Relaxed structures: amorphous Zn50In29Ga21 oxide

A learned potential made each cell by melting and quenching, and DFT then relaxed it at 0 K.

A cell of the glass, with its volume free (Ga9In13O55Zn22), relaxed in r2SCAN+rVV10:
99
Lattice="10.688 0 0 0 10.688 0 0 0 10.688" pbc="T T T"
O 3.094 1.013 0.243
O 5.479 2.773 0.326
Zn 1.354 4.348 0.33
O 10.269 0.079 0.362
Zn 2.158 7.15 0.448
Zn 5.166 7.327 0.363
O 0.266 2.74 0.507
O 6.85 10.327 0.609
Zn 3.61 9.882 0.654
Zn 1.184 1.029 0.821
O 9.115 8.116 0.951
In 4.308 4.492 1.071
O 1.868 8.943 1.052
Zn 6.435 1.389 1.312
O 8.62 4.822 1.282
O 0.562 6.167 1.259
Zn 10.66 9.207 1.403
O 3.686 6.499 1.515
Ga 7.573 8.937 1.538
In 9.266 2.894 1.718
O 6.499 7.404 1.795
O 2.598 3.613 2.049
Zn 3.314 1.74 2.263
O 4.395 9.317 2.381
O 5.717 4.615 2.563
O 1.77 0.638 2.711
O 7.787 1.866 2.759
In 7.468 5.686 2.768
O 5.103 1.451 2.857
Ga 0.16 6.819 3.016
Zn 2.304 9.387 3.013
In 4.65 7.301 3.221
O 0.414 8.622 3.448
O 7.645 9.622 3.366
O 10.46 3.31 3.476
Ga 1.533 3.983 3.505
Zn 5.593 10.323 3.479
O 9.065 6.737 3.651
In 6.16 3.002 3.795
O 1.256 5.718 4.028
Zn 8.388 0.683 4.194
Zn 0.986 1.255 4.397
O 7.661 4.301 4.512
Ga 8.106 8.144 4.506
O 3.2 8.271 4.481
O 6.414 7.394 4.586
O 4.31 5.767 4.739
O 2.171 2.808 4.789
Zn 9.57 4.391 4.837
O 10.05 0.481 5.139
Zn 2.588 6.431 5.348
O 5.193 10.426 5.353
O 1.985 10.531 5.521
O 5.082 3.041 5.612
In 0.341 9.138 5.7
Ga 3.594 9.593 5.694
O 7.474 1.636 5.865
Ga 5.608 6.349 5.919
O 9.022 8.623 5.972
Ga 3.28 3.264 6.173
Zn 7.005 3.665 6.478
O 10.051 5.093 6.499
O 1.473 7.496 6.51
In 5.544 1.252 6.731
Zn 9.174 1.148 6.839
O 7.061 5.666 6.856
O 2.573 4.787 6.951
Zn 1.765 0.693 7.362
O 3.35 1.806 7.411
O 4.728 6.828 7.471
O 3.762 9.525 7.521
Ga 8.715 5.454 7.744
In 0.806 5.935 7.772
O 0.123 1.636 7.929
Zn 8.623 8.639 7.887
O 0.925 9.684 7.946
O 8.324 3.502 7.987
Zn 2.364 8.372 8.216
O 5.359 3.491 8.251
O 8.722 10.566 8.299
O 9.683 7.077 8.462
In 3.834 5.276 8.592
O 6.818 8.511 8.558
Ga 5.246 9.417 8.629
O 5.686 0.588 8.735
Zn 6.371 6.671 8.666
O 2.251 6.719 9.222
Zn 10.477 10.477 9.21
In 9.938 2.884 9.273
In 4.106 2.127 9.452
O 0.05 4.817 9.468
O 7.847 5.632 9.469
Zn 7.573 0.44 9.693
In 6.865 3.804 9.736
O 3.021 3.949 10.048
O 5.318 5.61 10.119
O 4.347 8.699 10.05
O 8.208 2.262 10.467
In 9.503 6.289 10.607

A cell of the glass, with its volume free (Ga9In13O55Zn22), relaxed in r2SCAN+rVV10:
99
Lattice="10.8289 0 0 0 10.8289 0 0 0 10.8289" pbc="T T T"
Zn 7.726 6.9 0.149
Zn 7.418 4.052 0.152
Zn 10.559 8.778 0.265
O 5.755 7.122 0.453
O 9.813 2.572 0.752
O 9.581 10.42 0.806
O 1.583 1.653 0.93
O 5.654 4.18 0.956
O 4.268 9.441 1.112
Zn 5.07 0.381 1.24
O 3.103 4.343 1.246
Ga 4.655 5.731 1.325
Zn 2.483 8.73 1.408
O 8.394 5.364 1.492
In 1.477 5.725 1.46
Zn 10.793 1.013 1.659
O 0.562 7.648 1.698
O 3.249 6.903 1.791
Zn 2.876 2.543 2.014
O 7.728 7.988 2.082
In 5.584 8.366 2.345
In 9.409 3.741 2.392
In 8.394 9.987 2.46
O 4.535 1.684 2.639
Zn 5.798 3.202 2.642
O 6.393 10.405 2.719
O 0.447 4.514 2.82
Ga 7.637 6.285 2.869
O 5.754 6.161 2.97
O 9.618 0.857 3.24
O 7.608 3.108 3.15
Zn 0.501 8.283 3.466
O 2.147 9.508 3.465
O 2.059 2.379 3.959
O 9.551 9.023 4.006
Zn 5.374 0.594 4.071
Zn 2.066 0.512 4.357
Zn 8.289 1.911 4.483
O 5.112 3.782 4.493
O 5.166 8.402 4.46
Ga 0.782 3.747 4.561
O 8.12 6.135 4.636
O 9.77 3.483 4.661
Ga 3.519 9.124 4.699
O 2.296 4.878 4.816
Zn 5.395 5.692 4.785
Ga 3.395 3.371 4.908
Zn 9.965 10.685 4.876
O 3.808 0.091 5.225
O 6.602 1.308 5.338
O 0.475 7.541 5.319
In 9.196 7.649 5.619
O 0.857 10.636 5.851
In 8.723 4.574 5.996
Zn 2.062 6.369 5.963
O 9.14 1.038 6.168
O 2.879 8.2 6.166
Zn 5.727 2.848 6.37
O 0.857 3.061 6.498
Ga 1.17 8.891 6.47
O 7.843 8.904 6.51
O 5.255 6.232 6.565
In 5.796 8.197 6.594
O 3.647 2.825 6.654
In 7.26 0.217 7.032
O 7.095 4.033 7.008
O 9.478 6.132 7.139
Zn 4.037 0.497 7.24
In 0.095 1.262 7.289
Ga 2.24 3.661 7.634
O 5.382 9.896 7.578
O 1.963 5.504 7.679
O 5.714 1.556 7.888
O 0.589 8.576 8.146
O 2.432 0.129 8.345
In 6.394 5.518 8.321
O 8.535 10.616 8.617
Zn 3.339 6.296 8.704
O 6.595 7.648 8.658
Zn 8.266 8.744 8.654
In 10.038 6.024 9.139
Ga 2.011 9.283 9.111
O 10.669 1.739 9.205
O 3.432 8.101 9.202
O 4.627 5.029 9.256
O 2.294 3.07 9.355
O 8.039 5.317 9.63
Ga 5.888 1.316 9.68
In 5.251 8.783 9.938
Zn 2.394 1.133 10.047
O 9.273 7.781 10.037
In 8.961 1.058 10.197
O 7.319 2.293 10.261
Zn 0.567 3.167 10.441
Zn 3.994 3.597 10.397
O 0.467 5.159 10.482
O 6.293 10.504 10.476
O 4.302 1.632 10.589
O 1.463 9.644 10.808

A cell of the glass, with its volume free (Ga10In12O55Zn22), relaxed in r2SCAN+rVV10:
99
Lattice="10.7367 0 0 0 10.7367 0 0 0 10.7367" pbc="T T T"
Ga 3.663 6.545 0.036
O 8.878 3.652 0.065
O 1.447 3.921 0.233
O 9.778 6.694 0.214
Zn 5.213 3.834 0.513
Zn 3.979 9.272 0.471
Ga 7.667 2.366 0.72
O 1.962 6.629 0.684
O 8.409 9.167 0.704
O 4.384 1.998 0.944
O 4.945 7.629 0.863
In 10.1 10.451 0.998
In 10.511 2.854 1.081
Zn 2.608 1.147 1.32
O 4.195 5.174 1.43
Zn 6.69 9.691 1.456
O 7.635 5.925 1.736
O 8.792 1.359 1.833
O 0.737 1.145 1.9
Zn 9.015 7.509 1.864
O 6.568 3.223 1.951
Zn 2.49 4.413 1.989
O 3.293 10.172 2.091
O 0.008 8.819 2.158
In 5.718 6.492 2.337
Zn 1.327 7.331 2.259
O 10.021 4.04 2.796
O 6.341 0.366 2.937
In 4.998 2.024 2.929
Zn 8.027 4.398 2.929
O 2.778 2.652 2.965
O 6.652 8.316 3.109
O 1.637 5.541 3.317
Zn 1.044 1.597 3.739
O 9.333 7.15 3.796
Ga 2.813 9.733 3.82
In 8.096 1.341 3.884
O 1.931 8.107 3.97
Ga 0.268 4.661 4.224
O 6.22 5.821 4.24
In 10.524 8.886 4.222
O 7.954 3.276 4.517
Ga 7.675 7.003 4.599
In 6.054 9.705 4.562
O 1.366 10.633 4.597
O 9.331 10.582 4.659
O 4.763 2.559 4.9
Zn 2.926 3.259 4.866
O 0.887 3.007 5.049
Zn 2.427 6.571 4.991
O 4.105 9.883 5.121
Zn 5.295 4.808 5.616
O 7.06 0.52 5.681
O 3.319 4.942 5.694
O 0.455 5.642 5.831
O 7.392 8.503 5.764
O 8.174 5.959 6.149
Zn 7.937 4.005 6.313
Ga 8.511 9.985 6.302
Zn 5.728 1.786 6.437
O 10.176 8.774 6.379
Zn 0.835 10.308 6.43
Zn 0.169 2.777 6.863
O 2.695 7.378 6.889
O 6.107 3.602 7.061
In 9.867 6.751 7.074
Zn 3.873 10.004 7.101
O 5.413 6.087 7.302
In 2.055 5.389 7.419
Zn 6.918 7.297 7.355
O 10.698 0.922 7.541
O 9.168 3.253 7.557
O 5.385 8.689 7.681
O 5.059 0.63 7.841
O 2.083 10.027 7.86
O 1.607 3.475 8.001
Ga 4.158 7.35 8.05
O 8.226 10.281 8.138
Ga 5.273 4.583 8.459
O 0.622 6.511 8.568
In 8.809 1.558 8.671
O 8.354 7.108 8.671
Zn 6.415 9.928 8.737
Zn 1.568 8.289 8.814
Ga 0.923 0.333 9.098
O 3.618 5.68 9.064
O 4.232 3.218 9.328
Ga 2.39 3.04 9.582
O 3.343 8.204 9.635
In 4.919 1.268 9.791
Zn 9.281 8.407 9.787
O 7.056 1.708 9.872
O 0.243 9.441 9.852
O 2.382 1.195 9.979
O 6.262 4.905 9.975
O 10.279 1.278 10.193
In 8.13 5.578 10.381
Zn 0.614 5.76 10.398
O 5.614 10.151 10.559

A cell of the glass, with its volume free (Ga9In13O55Zn22), relaxed in r2SCAN+rVV10:
99
Lattice="10.7525 0 0 0 10.7525 0 0 0 10.7525" pbc="T T T"
In 5.539 2.055 0.031
O 9.592 4.301 0.204
O 2.173 8.397 0.453
Zn 7.69 4.358 0.679
O 5.001 8.413 0.657
O 9.294 1.288 0.809
O 4.563 0.421 0.875
O 1.946 0.247 1.181
In 9.794 6.188 1.34
Zn 6.476 7.252 1.343
In 3.53 6.976 1.4
O 7.653 9.684 1.382
Zn 0.291 1.25 1.527
O 1.782 2.812 1.662
O 10.426 8.367 1.739
Zn 5.73 9.904 1.726
O 5.181 2.605 2.114
O 3.167 5.181 2.267
In 3.403 1.458 2.364
In 1.394 9.396 2.429
O 8.201 7.038 2.474
Ga 8.824 8.83 2.548
O 7.604 4.311 2.59
Ga 1.668 4.291 2.817
O 0.122 5.243 2.771
O 5.344 6.857 2.88
O 0.082 0.114 3.201
O 2.77 8.1 3.193
Ga 6.515 3.01 3.292
O 5.586 9.957 3.647
In 6.949 5.937 3.92
Zn 3.961 4.972 4.067
O 2.785 0.736 4.159
O 7.38 1.753 4.322
O 8.577 9.132 4.335
O 2.387 3.735 4.438
Zn 9.946 4.947 4.41
In 4.579 8.317 4.46
O 5.689 4.174 4.562
Zn 1.863 7.15 4.73
In 0.802 1.144 4.861
In 7.128 10.524 4.878
O 10.451 3.043 4.973
O 3.651 6.522 5.219
O 8.414 5.505 5.361
Zn 10.171 9.216 5.407
O 0.637 5.904 5.455
O 6.229 7.327 5.521
Zn 8.893 2.08 5.556
O 1.259 8.816 5.63
Zn 3.594 0.879 5.911
O 9.864 0.357 6.016
Zn 5.986 3.299 6.247
O 4.128 9.713 6.196
In 1.254 3.967 6.259
Zn 7.885 7.253 6.417
O 1.774 1.797 6.667
Zn 4.947 6.291 6.683
O 7.04 0.025 6.939
O 4.688 2.012 7.011
O 7.721 2.842 6.986
Zn 0.008 6.733 7.089
O 9.41 8.196 7.129
Zn 8.561 4.584 7.212
In 2.485 8.923 7.401
O 5.286 4.609 7.626
O 10.431 4.729 7.65
Zn 5.477 9.911 7.702
O 2.572 4.515 7.795
Zn 9.756 10.164 7.846
O 3.851 7.291 7.918
O 7.615 6.034 8.011
Ga 7.614 1.367 8.136
Ga 3.956 3.336 8.07
Zn 0.92 1.244 8.305
O 1.339 7.288 8.433
O 0.964 10.043 8.513
O 9.4 1.303 8.621
O 6.373 8.478 8.74
Ga 2.723 6.043 8.943
O 3.879 9.686 8.978
Zn 6.152 5.248 9.284
In 8.156 7.583 9.305
Zn 10.68 5.067 9.498
Ga 4.773 8.006 9.521
O 6.892 0.705 9.748
O 9.22 9.431 9.701
O 0.878 2.372 9.805
O 3.771 2.845 9.869
O 6.752 3.491 10.01
In 0.474 8.535 10.02
Zn 9.701 2.553 10.13
O 9.985 6.852 10.13
O 4.251 6.223 10.152
O 1.705 5.17 10.354
Ga 2.138 3.395 10.614
O 7.215 6.229 10.71
Zn 3.148 10.166 10.655
Ga 8.347 10.72 10.726

A cell of the glass, with its volume free (Ga9In13O55Zn22), relaxed in r2SCAN+rVV10:
99
Lattice="10.7755 0 0 0 10.7755 0 0 0 10.7755" pbc="T T T"
O 8.033 3.798 0.009
Zn 6.433 0.348 0.518
Zn 1.06 5.567 0.496
Zn 5.804 8.524 0.457
O 5.318 6.655 0.698
In 2.699 8.181 0.827
O 9.958 1.879 0.889
In 7.133 5.477 0.88
Zn 4.814 2.91 1.251
O 4.279 9.389 1.31
O 7.179 9.51 1.352
Zn 8.194 2.556 1.48
In 1.061 2.843 1.649
In 10.364 10.699 1.725
O 6.379 1.84 1.788
O 8.587 6.556 1.832
O 1.355 9.442 1.817
O 3.101 2.896 2.149
O 5.759 4.532 2.253
O 0.676 4.866 2.294
Zn 4.684 6.183 2.568
O 2.921 6.921 2.595
In 7.828 8.242 2.866
O 9.79 9.088 2.878
O 8.628 3.596 3.063
O 8.728 0.745 3.201
O 0.64 1.456 3.19
Zn 4.484 9.189 3.209
In 9.689 5.477 3.307
Zn 6.766 0.838 3.398
Ga 0.977 8.653 3.433
O 5.865 7.529 3.511
Zn 1.896 5.818 3.746
Zn 3.198 3.101 3.992
In 6.736 3.988 4.03
Zn 9.735 2.342 4.178
O 0.402 7.052 4.226
O 2.76 9.319 4.248
Zn 1.967 0.416 4.26
O 5.672 10.316 4.268
O 7.891 5.851 4.47
Ga 9.302 10.283 4.479
O 0.357 9.971 4.868
O 6.491 2.175 4.966
O 5.094 5.093 4.963
O 8.237 8.856 4.97
O 3.382 1.541 5.065
O 2.454 4.521 5.076
O 10.097 4.214 5.216
Ga 6.184 6.645 5.188
Zn 5.098 0.8 5.679
O 9.197 1.077 5.78
Zn 6.648 9.447 5.816
Zn 3.569 8.823 6.012
Zn 0.933 3.971 6.208
In 0.382 8.42 6.246
O 1.122 1.969 6.32
O 5.363 8.023 6.26
In 8.932 5.599 6.384
Zn 7.525 1.75 6.648
In 3.913 4.72 6.671
O 6.935 5.935 6.806
O 2.231 7.708 6.81
Ga 2.77 1.421 6.977
O 3.74 10.569 7.009
O 6.587 0.096 7.105
Ga 10.513 1.044 7.068
O 10.274 6.924 7.182
O 3.873 2.821 7.611
O 0.191 10.111 7.624
O 6.844 3.003 7.922
O 1.673 4.586 7.926
In 6.15 7.24 8.193
O 4.173 6.073 8.251
O 9.201 4.911 8.394
O 10.036 2.112 8.509
In 1.942 6.694 8.578
O 8.006 8.181 8.624
Zn 7.328 9.959 8.736
O 2.225 1.041 8.899
Zn 5.388 2.379 8.96
Zn 10.767 3.967 8.96
Ga 7.643 4.193 9.016
Zn 9.498 7.159 9.027
In 4.018 10.309 9.107
Ga 1.105 10.298 9.233
O 5.533 8.918 9.314
Zn 2.658 3.098 9.353
O 6.499 5.579 9.56
O 2.377 9.007 9.589
O 7.751 0.676 9.851
O 0.291 6.711 9.935
Ga 9.463 1.199 9.984
Ga 4.522 5.567 10.091
O 4.951 0.998 10.174
O 4.377 3.718 10.251
O 10.489 10.445 10.382
O 1.171 3.666 10.5
O 2.801 6.305 10.545

A cell of the glass, with its volume free (Ga9In13O55Zn22), relaxed in r2SCAN+rVV10:
99
Lattice="10.8148 0 0 0 10.8148 0 0 0 10.8148" pbc="T T T"
O 1.092 0.522 0.004
O 4.179 3.297 0.015
Zn 0.349 2.245 0.062
In 6.214 2.871 0.558
O 9.937 8.41 0.569
O 1.275 6.582 0.783
O 1.374 3.726 0.947
Zn 0.199 9.959 0.957
In 3.002 10.577 0.973
O 9.413 5.398 1.226
O 9.737 2.614 1.282
O 7.263 1.132 1.402
Ga 5.336 6.022 1.368
Ga 10.437 6.904 1.51
O 4.09 7.568 1.47
O 6.693 4.657 1.558
In 8.262 8.929 1.833
O 4.995 10.274 1.818
In 3.198 3.194 1.935
O 6.712 7.259 2.06
Zn 2.296 7.559 2.126
Zn 10.707 4.047 2.233
Ga 8.892 1.423 2.328
O 1.567 9.376 2.28
O 9.706 10.57 2.331
O 2.692 1.197 2.431
O 5.246 2.403 2.472
O 4.21 5.093 2.595
Zn 8.02 5.804 2.688
Ga 6.073 0.692 2.818
O 9.511 7.344 3.134
In 5.311 8.505 3.057
Zn 5.831 3.977 3.404
O 7.119 9.717 3.395
O 1.97 3.738 3.575
Zn 0.29 10.061 3.665
O 1.629 6.85 3.816
O 8.533 1.885 4.099
O 10.144 4.469 4.05
In 3.379 0.48 4.255
O 7.188 5.068 4.377
In 2.998 5.308 4.392
O 3.86 9.117 4.387
O 5.445 0.719 4.547
Zn 0.828 3.225 4.944
Zn 8.521 3.689 4.881
In 10.643 6.332 4.939
Zn 2.096 8.512 4.896
O 4.798 4.267 5.131
O 9.891 9.682 5.121
O 1.62 10.461 5.058
O 6.133 7.637 5.21
In 7.962 8.762 5.161
Zn 9.296 0.746 5.55
O 3.039 1.989 5.723
Ga 5.868 5.797 5.681
O 3.783 6.494 5.943
Ga 6.175 0.49 6.249
O 10.807 1.975 6.21
O 1.137 4.922 6.235
O 9.094 7.219 6.181
Zn 4.574 8.493 6.217
O 1.038 7.627 6.299
Ga 4.447 2.951 6.38
O 7.8 10.532 6.359
Zn 1.605 0.885 6.577
O 6.144 2.246 6.779
O 8.827 4.077 6.81
Zn 10.395 8.783 6.812
O 4.921 10.263 7.04
Ga 2.389 6.702 7.223
O 6.409 5.4 7.401
Zn 8.365 6.006 7.527
In 10.771 3.722 7.582
Zn 7.248 3.448 7.752
O 3.289 8.316 7.782
O 4.041 3.583 8.044
O 2.429 0.413 8.221
O 10.278 9.543 8.508
Ga 3.911 9.992 8.6
O 2.488 6.005 8.94
Zn 5.226 4.746 9.002
O 1.188 2.965 9.148
O 10.15 4.983 9.143
Zn 1.083 10.164 9.204
In 3.174 2.184 9.307
O 8.181 6.849 9.293
Zn 9.083 8.59 9.606
O 5.12 8.858 9.606
O 7.113 3.749 9.666
Zn 6.548 7.646 9.773
In 3.523 7.483 10.049
O 4.365 0.543 10.051
In 1.147 5.028 10.165
O 2.482 9.232 10.249
Zn 8.533 5.046 10.307
O 5.218 6.158 10.293
O 7.533 9.302 10.718
Zn 5.897 10.293 10.791
